Relaxed structures from a DFT study of interstitial H in a stack of amorphous HfO2 between TiN(001) electrodes with 5.2 more O per nm²

They can include metastable forms and reference structures, such as a clean host or a free molecule. Learned potentials proposed many of the starting structures, and made any amorphous part.

A periodic cell (HHf53N65O118Ti65), relaxed in r2SCAN:
302
Lattice="10.79 0 0 0 10.79 0 0.7237 -0.3621 28.615" pbc="T T T"
Ti 3.466 3.942 0.001
N 2.102 10.213 0.029
Ti 4.342 10.672 0.032
N 3.896 1.914 0.132
Ti 10.088 3.133 0.057
N 9.678 5.213 0.093
N 3.001 6.074 0.116
N 7.211 6.883 0.124
Ti 2.489 8.161 0.062
N 8.861 9.378 0.114
N 6.349 0.262 0.205
N 10.471 1.093 0.233
N 7.989 2.725 0.229
N 1.363 3.545 0.205
N 5.546 4.402 0.182
N 0.521 7.712 0.169
N 4.764 8.575 0.173
Ti 6.393 0.277 2.241
N 8.426 0.66 2.231
Ti 10.459 1.042 2.249
N 1.783 1.49 2.195
Ti 3.904 1.915 2.234
N 5.942 2.321 2.228
Ti 7.981 2.721 2.242
N 10.079 3.152 2.21
N 3.452 3.985 2.184
Ti 5.54 4.38 2.234
N 7.607 4.813 2.203
N 0.951 5.643 2.205
Ti 3.018 6.058 2.231
N 5.115 6.482 2.192
Ti 7.217 6.892 2.239
N 9.255 7.306 2.195
Ti 0.487 7.747 2.226
N 2.605 8.149 2.171
Ti 4.726 8.566 2.208
N 6.787 8.972 2.195
Ti 8.87 9.389 2.225
Ti 2.133 10.223 2.218
N 4.27 10.629 2.179
Ti 1.382 3.547 2.263
Ti 9.668 5.243 2.258
N 0.114 9.799 2.255
Ti 1.781 1.492 4.332
N 3.863 1.91 4.344
Ti 10.082 3.148 4.332
Ti 3.451 3.976 4.321
N 5.522 4.392 4.335
N 9.673 5.233 4.347
Ti 0.95 5.646 4.337
N 3.03 6.059 4.325
Ti 5.104 6.475 4.341
N 7.187 6.894 4.319
N 0.538 7.727 4.34
Ti 2.624 8.152 4.341
N 4.694 8.559 4.319
Ti 6.769 8.978 4.346
N 8.842 9.388 4.348
N 2.199 10.219 4.325
Ti 4.271 10.636 4.302
N 6.355 0.254 4.363
Ti 8.43 0.67 4.384
N 10.498 1.082 4.37
Ti 5.944 2.315 4.373
N 8.012 2.736 4.362
N 1.371 3.573 4.366
Ti 7.603 4.807 4.355
Ti 9.258 7.316 4.366
Ti 0.119 9.809 4.388
Ti 5.52 4.351 6.429
Ti 9.696 5.212 6.448
Ti 3.002 6.021 6.424
N 5.104 6.466 6.448
Ti 7.191 6.906 6.408
Ti 4.715 8.596 6.422
Ti 2.228 10.255 6.446
N 4.281 10.634 6.449
Ti 6.33 0.254 6.486
N 8.43 0.671 6.526
Ti 10.513 1.109 6.485
N 1.784 1.51 6.502
Ti 3.851 1.904 6.476
N 5.94 2.312 6.508
Ti 8.039 2.717 6.473
N 10.092 3.161 6.492
Ti 1.363 3.57 6.465
N 3.442 3.976 6.488
N 7.602 4.81 6.487
N 0.951 5.65 6.51
N 9.259 7.32 6.492
Ti 0.541 7.732 6.451
N 2.627 8.146 6.468
N 6.764 8.977 6.511
Ti 8.819 9.42 6.471
N 10.925 9.81 6.525
N 7.153 6.889 8.436
N 3.833 1.912 8.506
N 8.017 2.75 8.536
N 5.55 4.358 8.512
N 9.66 5.258 8.541
N 2.998 6.038 8.484
Ti 5.131 6.413 8.531
Ti 2.699 8.153 8.543
N 4.717 8.559 8.524
N 2.229 10.243 8.507
N 6.345 0.237 8.604
N 10.543 1.101 8.556
N 1.369 3.598 8.597
Ti 7.612 4.817 8.635
Ti 9.184 7.362 8.647
N 0.574 7.752 8.556
N 8.825 9.4 8.566
Ti 10.974 9.799 8.713
Ti 8.466 0.668 8.84
Ti 1.751 1.515 8.835
Ti 5.961 2.304 8.778
Ti 3.405 3.976 8.834
Ti 0.95 5.688 8.794
Ti 6.679 8.93 8.787
Ti 4.235 -0.065 9.035
Ti 10.074 3.208 8.982
O 5.066 6.116 10.379
O 8.976 7.317 10.479
O 2.948 8.145 10.464
O 8.737 0.84 10.585
O 5.732 2.427 10.57
O 3.675 3.81 10.624
O 7.593 4.901 10.563
O 0.38 9.672 10.594
O 4.125 0.266 10.738
O 1.773 1.486 10.72
O 9.95 3.568 10.693
O 0.634 5.961 10.662
O 6.496 8.497 10.721
Hf 5.742 4.342 11.278
Hf 9.459 5.461 11.43
Hf 1.166 7.878 11.426
Hf 4.662 7.752 11.517
Hf 3.638 2.022 11.94
Hf 0.792 0.311 12.134
Hf 8.138 8.541 12.057
O 7.176 10.439 12.321
Hf 8.4 1.315 12.493
O 10.22 7.673 12.514
O 7.26 2.924 12.562
O 5.225 6.194 12.823
O 2.682 6.944 12.759
O 1.596 9.332 12.77
O 9.619 10.174 12.815
O 8.155 6.45 12.857
O 10.421 1.857 12.952
O 2.345 3.618 12.975
O 4.805 3.662 12.991
O 4.452 9.054 12.998
O 2.378 0.995 13.193
O 10.279 4.983 13.315
O 4.851 1.165 13.572
O 6.912 8.322 13.665
Hf 3.367 5.257 13.838
H 9.64 9.963 13.769
Hf 0.649 3.397 14.04
Hf 6.031 10.15 13.984
Hf 9.916 6.874 14.29
Hf 2.83 8.637 14.276
Hf 6.196 2.809 14.388
Hf 6.583 6.31 14.392
O 7.427 1.078 14.457
O 7.346 4.451 14.669
O 0.864 7.686 14.926
O 1.648 4.998 15.012
Hf 3.266 0.968 15.186
O 4.892 5.165 15.228
O 9.293 8.653 15.256
O 4.356 9.884 15.262
O 1.843 10.114 15.294
O 3.263 6.998 15.448
O 1.672 2.197 15.512
O 8.429 6.379 15.631
O 10.025 0.578 15.743
O 10.088 3.285 15.714
O 4.72 2.378 15.872
O 6.844 9.898 15.969
O 6.138 7.339 16.134
Hf 10.932 9.47 16.219
O 7.327 2.694 16.424
Hf 8.62 4.426 16.364
Hf 8.143 0.709 16.488
Hf 1.442 6.428 16.567
Hf 11.125 1.935 17.04
Hf 7.869 8.167 16.986
O 10.479 5.502 17.086
Hf 4.588 6.356 17.068
O 3.518 0.43 17.195
Hf 5.058 9.793 17.288
O 0.589 7.992 17.486
O 9.027 9.808 17.604
Hf 5.628 2.724 17.682
O 3.992 8.21 17.68
O 0.736 0.026 17.77
O 5.788 4.735 17.84
O 6.42 0.757 17.877
O 2.778 5.74 17.886
O 9.327 1.651 18.06
O 8.407 4.298 18.338
O 8.173 6.68 18.299
O 6.498 8.823 18.45
O 1.671 2.197 18.56
Hf 2.605 0.407 19.008
Hf 9.953 5.87 19.043
O 4.493 2.025 19.223
O 10.664 3.931 19.41
O 4.921 6.455 19.371
O 4.537 10.217 19.419
Hf 10.069 10.448 19.357
O 6.808 2.79 19.616
Hf 6.874 5.476 19.597
Hf 8.872 2.817 19.826
O 9.657 8.389 19.833
O 1.287 9.871 19.915
Hf 6.264 0.64 19.967
Hf 2.92 6.088 20.016
O 0.916 6.529 19.954
O 2.926 4.081 20.136
Hf 5.239 8.342 20.242
O 8.301 0.601 20.255
O 10.569 1.482 20.433
Hf 1.247 2.947 20.568
O 8.673 5.06 20.61
O 7.129 7.284 20.583
O 2.625 1.328 20.839
O 3.045 8.002 20.772
Hf 4.448 3.02 21.019
Hf 0.77 8.302 21.061
O 5.657 4.631 21.315
O 6.413 9.74 21.252
O 10.169 9.888 21.549
Hf 8.482 8.484 21.58
O 5.517 1.414 21.73
O 8.903 2.849 21.927
O 0.591 4.281 22.02
O 2.983 5.889 22.129
O 9.863 7.134 22.089
O 5.202 7.398 22.143
Hf 9.592 0.943 22.341
O 3.864 9.98 22.402
O 3.057 2.969 22.568
Hf 9.437 4.984 22.633
Hf 2.723 0.811 22.857
O 8.152 10.294 22.932
O 0.703 1.385 22.979
O 1.394 8.344 23.007
Hf 3.465 7.852 23.068
Hf 5.8 -0.173 23.153
Hf 5.858 5.595 23.155
O 7.722 5.954 23.176
Hf 2.004 4.716 23.46
O 4.245 1.134 24.208
O 6.399 3.75 24.238
O 10.891 5.732 24.165
O 6.843 1.098 24.392
O 9.288 3.876 24.394
O 3.927 4.506 24.407
O 6.574 9.184 24.435
O 9.447 1.171 24.513
O 1.87 -0.042 24.567
O 2.412 6.607 24.609
O 4.968 6.79 24.569
O 9.661 8.832 24.598
O 4.029 9.074 24.678
O 1.21 3.337 24.833
Hf 11.223 7.708 24.771
Hf 4.855 2.82 25.109
Hf 8.301 10.165 25.107
Hf 11.395 1.44 25.223
Hf 7.918 2.614 25.23
Hf 10.496 4.601 25.939
Hf 5.588 8.265 25.948
Hf 3.674 5.776 26.072
Hf 2.962 9.93 26.106
O 1.234 8.831 26.361
O 6.233 2.513 26.556
O 10.184 6.657 26.558
O 10.264 -0.179 26.73
O 2.276 1.049 26.745
O 8.091 0.986 26.731
O 8.493 4.2 26.726
O 7.508 8.815 26.72
O 10.653 2.673 26.804
O 4.037 3.783 26.769
O 1.694 5.238 26.755
O 5.689 6.252 26.799
O 3.595 7.801 26.817
O 4.951 10.139 26.789
Ti 11.36 9.565 28.048
Ti 9.139 0.401 28.216
Ti 6.728 1.908 28.235
Ti 10.013 6.877 28.37
Ti 8.296 4.43 28.517
Ti 2.461 1.154 28.588
Ti 1.683 5.239 28.594
Ti 5.891 6.123 28.597
Ti 7.544 8.622 28.551

A periodic cell (HHf53N65O118Ti65), relaxed in r2SCAN:
302
Lattice="10.79 0 0 0 10.79 0 0.7237 -0.3621 28.615" pbc="T T T"
Ti 3.458 3.951 0.006
N 2.098 10.219 0.032
Ti 4.334 10.678 0.031
N 3.888 1.919 0.135
Ti 10.083 3.14 0.06
N 9.672 5.22 0.096
N 2.997 6.079 0.12
N 7.206 6.889 0.127
Ti 2.491 8.165 0.065
N 8.856 9.384 0.117
N 6.341 0.268 0.206
N 10.466 1.099 0.236
N 7.984 2.732 0.23
N 1.356 3.552 0.207
N 5.541 4.41 0.185
N 0.515 7.715 0.177
N 4.755 8.58 0.173
Ti 6.386 0.285 2.24
N 8.42 0.668 2.231
N 1.777 1.497 2.196
Ti 3.898 1.922 2.236
N 5.936 2.329 2.227
Ti 7.974 2.731 2.243
N 10.073 3.161 2.212
N 3.446 3.993 2.187
Ti 5.534 4.388 2.236
N 7.601 4.821 2.206
N 0.945 5.651 2.21
Ti 3.012 6.066 2.235
N 5.109 6.489 2.194
Ti 7.212 6.899 2.24
N 9.249 7.314 2.201
Ti 0.483 7.755 2.229
N 2.598 8.156 2.176
Ti 4.718 8.573 2.212
N 6.781 8.979 2.19
Ti 8.864 9.397 2.226
Ti 2.125 10.229 2.219
N 4.262 10.637 2.18
Ti 10.452 1.05 2.251
Ti 1.375 3.556 2.266
Ti 9.662 5.251 2.261
N 0.108 9.807 2.261
Ti 1.777 1.502 4.333
N 3.856 1.92 4.347
Ti 10.075 3.158 4.334
Ti 3.445 3.985 4.322
N 5.515 4.402 4.338
N 9.666 5.243 4.35
Ti 0.943 5.658 4.346
N 3.023 6.068 4.329
Ti 5.099 6.483 4.345
N 7.18 6.904 4.319
N 0.531 7.736 4.348
Ti 2.618 8.16 4.344
N 4.688 8.568 4.323
Ti 6.758 8.988 4.332
N 8.833 9.398 4.347
N 2.193 10.229 4.327
Ti 4.266 10.646 4.305
N 6.346 0.263 4.364
Ti 8.419 0.679 4.383
N 10.491 1.093 4.368
Ti 5.935 2.325 4.371
N 8.004 2.745 4.362
N 1.364 3.582 4.368
Ti 7.596 4.817 4.358
Ti 9.25 7.325 4.375
Ti 0.111 9.818 4.402
Ti 5.513 4.361 6.433
Ti 2.999 6.032 6.43
Ti 7.184 6.925 6.407
Ti 4.712 8.606 6.422
Ti 2.229 10.268 6.449
Ti 6.319 0.259 6.495
N 8.417 0.683 6.523
Ti 10.504 1.131 6.478
N 1.778 1.523 6.501
Ti 3.846 1.918 6.479
N 5.931 2.321 6.51
Ti 8.021 2.726 6.472
N 10.083 3.174 6.493
Ti 1.361 3.583 6.464
N 3.437 3.987 6.489
N 7.594 4.822 6.49
Ti 9.687 5.216 6.453
N 0.944 5.662 6.519
N 5.099 6.479 6.45
N 9.254 7.333 6.496
Ti 0.536 7.741 6.461
N 2.619 8.157 6.475
N 6.753 8.988 6.487
Ti 8.791 9.431 6.467
N 10.915 9.824 6.523
N 4.274 10.645 6.455
N 7.155 6.908 8.447
N 10.528 1.126 8.548
N 3.826 1.928 8.513
N 8.001 2.763 8.536
N 5.545 4.367 8.514
N 9.651 5.263 8.538
N 2.997 6.044 8.481
Ti 5.131 6.437 8.531
N 4.706 8.57 8.542
N 2.22 10.255 8.51
N 6.333 0.249 8.609
N 1.365 3.607 8.605
Ti 7.608 4.822 8.635
Ti 9.167 7.379 8.629
N 0.572 7.779 8.619
Ti 2.698 8.16 8.553
N 8.798 9.41 8.557
Ti 10.949 9.854 8.634
Ti 8.435 0.68 8.835
Ti 1.749 1.538 8.85
Ti 5.946 2.318 8.802
Ti 0.945 5.675 8.787
Ti 3.41 3.992 8.851
Ti 6.673 8.922 8.899
Ti 4.233 -0.062 9.031
Ti 10.065 3.205 8.973
O 5.087 6.136 10.371
O 9.072 7.342 10.491
O 2.836 8.076 10.476
O 8.689 0.859 10.577
O 5.721 2.434 10.591
O 3.684 3.838 10.641
O 7.596 4.914 10.567
O 11.041 9.795 10.554
O 4.125 0.265 10.732
O 1.774 1.491 10.728
O 9.941 3.554 10.69
O 0.624 5.945 10.655
O 6.529 8.486 10.725
Hf 0.914 7.981 11.183
Hf 5.751 4.372 11.306
Hf 9.465 5.436 11.433
Hf 4.482 7.621 11.607
Hf 3.665 2.015 11.94
Hf 8.131 8.528 12.078
Hf 0.815 0.302 12.151
O 7.196 10.419 12.338
Hf 8.418 1.307 12.496
O 10.224 7.7 12.549
O 7.279 2.917 12.571
O 1.606 9.254 12.642
O 5.322 6.079 12.801
O 2.865 6.872 12.793
O 9.639 10.186 12.837
O 8.18 6.434 12.863
O 10.441 1.856 12.955
O 2.357 3.57 12.986
O 4.811 3.616 13.01
O 4.476 9.045 12.976
O 2.421 0.947 13.184
O 10.3 4.973 13.316
O 4.876 1.137 13.581
O 6.921 8.297 13.69
H 9.648 10.003 13.795
Hf 3.401 5.192 13.875
Hf 0.659 3.385 14.047
Hf 6.035 10.127 13.987
Hf 2.811 8.605 14.23
Hf 9.93 6.856 14.293
Hf 6.22 2.781 14.393
Hf 6.612 6.291 14.412
O 7.447 1.064 14.462
O 7.366 4.429 14.679
O 0.886 7.657 14.904
O 1.679 4.97 15.026
Hf 3.281 0.94 15.176
O 1.827 10.096 15.231
O 4.917 5.164 15.255
O 9.307 8.631 15.276
O 4.349 9.844 15.257
O 1.682 2.166 15.505
O 3.274 7.014 15.481
O 8.439 6.363 15.638
O 10.03 0.568 15.743
O 10.106 3.276 15.722
O 4.729 2.363 15.872
O 6.849 9.889 15.972
O 6.151 7.335 16.154
Hf 10.945 9.463 16.211
O 7.34 2.68 16.431
Hf 8.635 4.412 16.371
Hf 8.153 0.696 16.492
Hf 1.465 6.423 16.568
Hf 11.141 1.922 17.04
Hf 7.883 8.157 16.998
O 10.491 5.502 17.088
Hf 4.601 6.355 17.088
O 3.515 0.402 17.184
Hf 5.069 9.782 17.285
O 0.628 7.996 17.473
O 9.038 9.802 17.606
Hf 5.637 2.719 17.681
O 4.019 8.202 17.737
O 0.75 0.013 17.76
O 5.803 4.728 17.848
O 6.42 0.746 17.874
O 2.789 5.731 17.895
O 9.343 1.636 18.065
O 8.421 4.284 18.344
O 8.186 6.667 18.306
O 6.517 8.826 18.459
O 1.677 2.185 18.566
Hf 2.614 0.396 19.006
Hf 9.964 5.848 19.047
O 4.495 2.022 19.215
O 10.675 3.918 19.419
O 4.93 6.435 19.386
O 4.545 10.219 19.421
Hf 10.078 10.446 19.355
O 6.817 2.775 19.615
Hf 6.883 5.467 19.605
Hf 8.881 2.805 19.83
O 9.662 8.394 19.832
O 1.292 9.868 19.915
Hf 6.271 0.632 19.963
Hf 2.923 6.082 20.021
O 0.919 6.526 19.955
O 2.928 4.075 20.136
Hf 5.241 8.335 20.228
O 8.309 0.589 20.256
O 10.575 1.475 20.439
Hf 1.256 2.935 20.586
O 8.679 5.049 20.616
O 7.134 7.277 20.584
O 2.637 1.316 20.84
O 3.048 7.999 20.772
Hf 4.45 3.011 21.014
Hf 0.772 8.299 21.062
O 5.662 4.617 21.321
O 6.415 9.732 21.252
Hf 8.483 8.486 21.574
O 10.177 9.884 21.557
O 5.522 1.409 21.726
O 8.905 2.839 21.931
O 0.59 4.28 22.024
O 2.985 5.886 22.131
O 9.861 7.132 22.087
O 5.204 7.391 22.14
Hf 9.596 0.936 22.345
O 3.871 9.976 22.408
O 3.043 2.969 22.557
Hf 9.436 4.982 22.637
Hf 2.727 0.806 22.86
O 8.15 10.293 22.933
O 0.708 1.391 22.977
O 1.397 8.341 23.008
Hf 5.808 -0.173 23.147
Hf 3.47 7.85 23.067
Hf 5.856 5.592 23.155
O 7.721 5.946 23.18
Hf 2.004 4.715 23.46
O 4.247 1.14 24.203
O 6.402 3.747 24.246
O 10.888 5.734 24.169
O 6.846 1.095 24.397
O 9.291 3.871 24.397
O 3.93 4.502 24.405
O 6.569 9.184 24.436
O 9.452 1.166 24.515
O 1.869 -0.04 24.569
O 2.412 6.603 24.609
O 4.967 6.79 24.569
O 9.66 8.832 24.599
O 4.02 9.07 24.684
O 1.214 3.342 24.838
Hf 11.224 7.71 24.77
Hf 4.857 2.82 25.116
Hf 8.297 10.163 25.11
Hf 11.398 1.446 25.224
Hf 7.92 2.612 25.234
Hf 10.495 4.605 25.941
Hf 5.584 8.267 25.95
Hf 3.671 5.776 26.071
Hf 2.956 9.93 26.109
O 1.232 8.83 26.363
O 6.234 2.513 26.564
O 10.179 6.662 26.56
O 10.265 -0.181 26.736
O 8.095 0.983 26.732
O 2.272 1.052 26.747
O 8.491 4.207 26.726
O 7.503 8.819 26.723
O 10.649 2.675 26.805
O 4.036 3.786 26.771
O 1.69 5.244 26.758
O 5.686 6.255 26.801
O 3.591 7.8 26.82
O 4.945 10.143 26.79
Ti 11.354 9.571 28.048
Ti 9.135 0.406 28.219
Ti 6.721 1.915 28.245
Ti 10.006 6.883 28.37
Ti 8.291 4.437 28.517
Ti 2.456 1.161 28.591
Ti 1.677 5.247 28.597
Ti 5.886 6.127 28.599
Ti 7.535 8.629 28.558

A periodic cell (HHf53N65O118Ti65), relaxed in r2SCAN:
302
Lattice="10.79 0 0 0 10.79 0 0.7237 -0.3621 28.615" pbc="T T T"
Ti 10.065 3.125 0.048
N 2.08 10.206 0.023
Ti 4.322 10.661 0.029
N 3.871 1.905 0.131
N 9.659 5.204 0.086
N 2.985 6.063 0.112
N 7.185 6.873 0.128
Ti 2.477 8.153 0.067
N 8.834 9.359 0.132
N 6.327 0.25 0.206
N 10.446 1.081 0.231
N 7.967 2.719 0.225
N 1.339 3.537 0.198
N 5.523 4.393 0.181
N 0.495 7.706 0.165
N 4.742 8.566 0.17
Ti 6.368 0.264 2.239
N 8.398 0.646 2.234
Ti 10.429 1.026 2.241
N 1.756 1.478 2.188
Ti 3.881 1.904 2.227
N 5.916 2.309 2.218
Ti 7.953 2.712 2.236
N 10.054 3.14 2.204
N 3.427 3.974 2.178
Ti 5.514 4.372 2.23
N 7.581 4.802 2.197
N 0.926 5.631 2.193
Ti 2.995 6.049 2.223
N 5.09 6.47 2.19
Ti 7.189 6.878 2.238
N 9.227 7.292 2.198
Ti 0.468 7.737 2.217
N 2.578 8.137 2.163
Ti 4.695 8.553 2.209
N 6.76 8.958 2.202
Ti 8.846 9.371 2.222
Ti 2.105 10.207 2.211
N 4.244 10.617 2.175
Ti 1.356 3.536 2.255
Ti 9.641 5.232 2.251
N 0.085 9.786 2.252
N 6.32 0.238 4.349
N 10.471 1.066 4.35
Ti 1.762 1.478 4.318
N 3.833 1.896 4.336
N 7.979 2.725 4.344
Ti 10.056 3.137 4.329
N 1.345 3.557 4.35
Ti 3.421 3.968 4.312
N 5.493 4.383 4.339
Ti 7.571 4.797 4.347
N 9.645 5.218 4.331
Ti 0.927 5.633 4.324
N 3.004 6.047 4.324
Ti 5.075 6.466 4.332
N 7.157 6.878 4.323
N 0.51 7.71 4.34
Ti 2.594 8.129 4.299
N 4.66 8.542 4.324
N 8.811 9.368 4.345
N 2.17 10.2 4.322
Ti 4.238 10.615 4.297
Ti 8.397 0.65 4.401
Ti 5.903 2.305 4.361
Ti 9.23 7.296 4.362
Ti 6.735 8.956 4.357
Ti 10.878 9.788 4.398
Ti 10.503 1.102 6.448
Ti 7.976 2.72 6.44
Ti 1.358 3.555 6.434
Ti 5.479 4.353 6.434
Ti 9.656 5.201 6.428
Ti 2.995 6.028 6.426
Ti 7.147 6.871 6.417
Ti 4.647 8.559 6.426
Ti 2.204 10.212 6.442
N 4.239 10.613 6.45
Ti 6.269 0.244 6.457
N 8.392 0.65 6.51
N 1.761 1.49 6.481
Ti 3.819 1.895 6.469
N 5.898 2.306 6.495
N 10.062 3.142 6.488
N 3.419 3.965 6.475
N 7.564 4.797 6.478
N 0.929 5.627 6.477
N 5.072 6.456 6.467
N 9.228 7.299 6.496
Ti 0.533 7.704 6.458
N 2.588 8.123 6.455
N 6.72 8.954 6.506
Ti 8.784 9.37 6.461
N 10.89 9.789 6.512
N 10.513 1.099 8.506
N 3.808 1.909 8.498
N 7.958 2.717 8.501
N 9.624 5.202 8.484
N 2.995 6.002 8.477
N 7.153 6.873 8.46
N 0.519 7.723 8.534
N 4.646 8.542 8.547
N 2.175 10.217 8.523
N 6.3 0.235 8.552
Ti 8.388 0.682 8.616
N 1.347 3.552 8.569
N 5.522 4.366 8.566
Ti 7.604 4.812 8.647
Ti 5.078 6.435 8.636
N 8.767 9.368 8.637
Ti 10.946 9.83 8.596
Ti 0.927 5.583 8.734
Ti 9.186 7.297 8.667
Ti 6.646 8.918 8.694
Ti 1.738 1.52 8.833
Ti 5.913 2.284 8.797
Ti 10.029 3.12 8.825
Ti 2.63 8.098 8.752
Ti 3.411 3.97 8.862
Ti 4.21 10.674 8.995
O 8.695 0.68 10.487
O 7.656 4.928 10.544
O 0.59 5.679 10.498
O 5.109 6.284 10.462
O 9.359 7.372 10.544
O 2.514 7.939 10.485
O 5.724 2.383 10.595
O 9.693 3.164 10.628
O 3.705 3.849 10.639
O 6.7 8.709 10.632
O 10.854 9.759 10.556
O 4.148 0.24 10.683
O 1.825 1.451 10.702
Hf 8.573 9.474 11.142
Hf 5.811 4.391 11.276
Hf 0.629 7.755 11.263
Hf 9.539 5.205 11.67
Hf 3.778 2.002 11.909
Hf 5.302 7.7 11.979
Hf 1.076 0.115 12.088
Hf 8.8 1.921 12.129
O 7.645 -0.145 12.492
O 7.273 3.089 12.53
O 9.756 8.852 12.621
O 1.598 9.043 12.626
O 10.941 6.434 12.727
O 5.775 5.839 12.771
O 4.494 9.287 12.834
O 3.451 6.903 12.945
O 2.395 3.459 12.969
O 4.824 3.583 12.992
O 9.97 3.748 13.015
O 8.427 6.182 13.046
O 2.605 0.836 13.147
O 10.479 1.151 13.05
O 6.659 8.176 13.522
O 5.036 1.144 13.56
Hf 3.517 5.124 13.816
Hf 6.242 10.2 13.925
Hf 9.718 7.463 14.04
Hf 0.806 3.398 14.166
Hf 2.958 8.626 14.15
Hf 6.308 2.777 14.396
Hf 6.755 6.282 14.512
O 7.492 1.159 14.596
H 10.177 0.853 14.73
O 7.412 4.421 14.855
O 1.737 5.017 14.927
O 0.781 7.776 14.943
Hf 3.389 0.911 15.155
O 4.911 5.307 15.237
O 4.473 9.862 15.22
O 1.915 10.12 15.184
O 9.275 8.894 15.434
O 1.733 2.113 15.53
O 8.582 6.512 15.628
O 3.237 7.221 15.635
O 10.112 0.702 15.701
O 4.79 2.428 15.846
O 10.241 3.379 15.829
O 6.904 9.907 15.963
O 6.229 7.364 16.249
Hf 11.054 9.511 16.223
Hf 8.755 4.542 16.434
Hf 8.13 0.758 16.55
Hf 1.425 6.537 16.51
O 7.435 2.734 16.572
Hf 4.59 6.432 17.113
Hf 7.967 8.224 17.058
O 3.598 0.417 17.168
Hf 0.466 2.076 17.18
O 10.551 5.553 17.209
Hf 5.152 9.813 17.264
O 0.724 8.104 17.519
O 0.829 0.122 17.737
Hf 5.69 2.785 17.674
O 9.097 9.932 17.651
O 5.818 4.778 17.84
O 6.439 0.766 17.855
O 2.764 5.821 17.884
O 4.15 8.258 17.911
O 9.445 1.668 18.083
O 8.233 6.674 18.319
O 8.48 4.318 18.387
O 6.616 8.935 18.505
O 1.813 2.259 18.62
Hf 2.701 0.424 19.008
Hf 10 5.863 19.128
O 4.548 2.053 19.215
O 10.736 3.913 19.442
O 4.956 6.426 19.414
O 4.59 10.276 19.439
Hf 10.141 10.509 19.359
O 6.863 2.793 19.605
Hf 6.913 5.486 19.604
O 9.701 8.441 19.819
Hf 8.927 2.83 19.855
O 1.346 9.912 19.896
Hf 6.315 0.656 19.957
Hf 2.941 6.104 20.009
O 0.945 6.558 19.995
O 2.966 4.106 20.143
Hf 5.264 8.36 20.181
O 8.359 0.626 20.271
O 10.632 1.507 20.458
O 7.165 7.293 20.573
Hf 1.317 2.948 20.668
O 8.697 5.047 20.652
O 3.068 8.026 20.776
O 2.699 1.321 20.853
Hf 4.484 3.03 21.01
Hf 0.816 8.345 21.054
O 6.447 9.749 21.243
O 5.703 4.621 21.329
Hf 8.513 8.518 21.544
O 10.226 9.914 21.562
O 5.568 1.432 21.721
O 8.934 2.849 21.952
O 0.6 4.319 22.04
O 3.009 5.909 22.135
O 9.871 7.152 22.072
O 5.233 7.409 22.128
Hf 9.623 0.95 22.353
O 3.911 9.988 22.416
O 3.021 3 22.528
Hf 9.443 5 22.659
Hf 2.759 0.809 22.867
O 8.174 10.299 22.929
O 0.741 1.432 22.972
O 1.418 8.361 23.006
Hf 5.854 -0.158 23.119
Hf 5.875 5.617 23.147
Hf 3.499 7.862 23.052
O 7.739 5.965 23.206
Hf 2.02 4.747 23.463
O 4.27 1.175 24.185
O 10.885 5.752 24.181
O 6.424 3.76 24.254
O 6.878 1.105 24.386
O 9.31 3.87 24.408
O 3.944 4.511 24.399
O 6.568 9.207 24.443
O 9.482 1.163 24.522
O 1.879 -0.031 24.563
O 2.416 6.607 24.607
O 4.969 6.803 24.562
O 9.66 8.829 24.593
Hf 11.233 7.723 24.749
O 4.004 9.069 24.693
O 1.233 3.367 24.845
Hf 4.876 2.839 25.113
Hf 8.311 10.167 25.114
Hf 11.425 1.479 25.208
Hf 7.935 2.614 25.239
Hf 5.574 8.271 25.939
Hf 10.495 4.617 25.95
Hf 3.667 5.781 26.07
Hf 2.944 9.923 26.114
O 1.221 8.827 26.36
O 6.239 2.509 26.565
O 10.164 6.664 26.568
O 2.254 1.049 26.745
O 8.088 0.974 26.732
O 8.482 4.21 26.726
O 7.5 8.807 26.724
O 10.224 -0.23 26.752
O 10.636 2.67 26.795
O 4.027 3.783 26.766
O 1.685 5.247 26.756
O 5.677 6.25 26.796
O 3.583 7.795 26.819
O 4.935 10.141 26.79
Ti 11.337 9.545 28.05
Ti 9.114 0.381 28.222
Ti 6.708 1.902 28.245
Ti 9.991 6.87 28.371
Ti 8.274 4.424 28.514
Ti 7.516 8.607 28.547
Ti 2.44 1.144 28.589
Ti 4.166 3.574 28.609
Ti 1.663 5.235 28.595
Ti 5.867 6.113 28.593
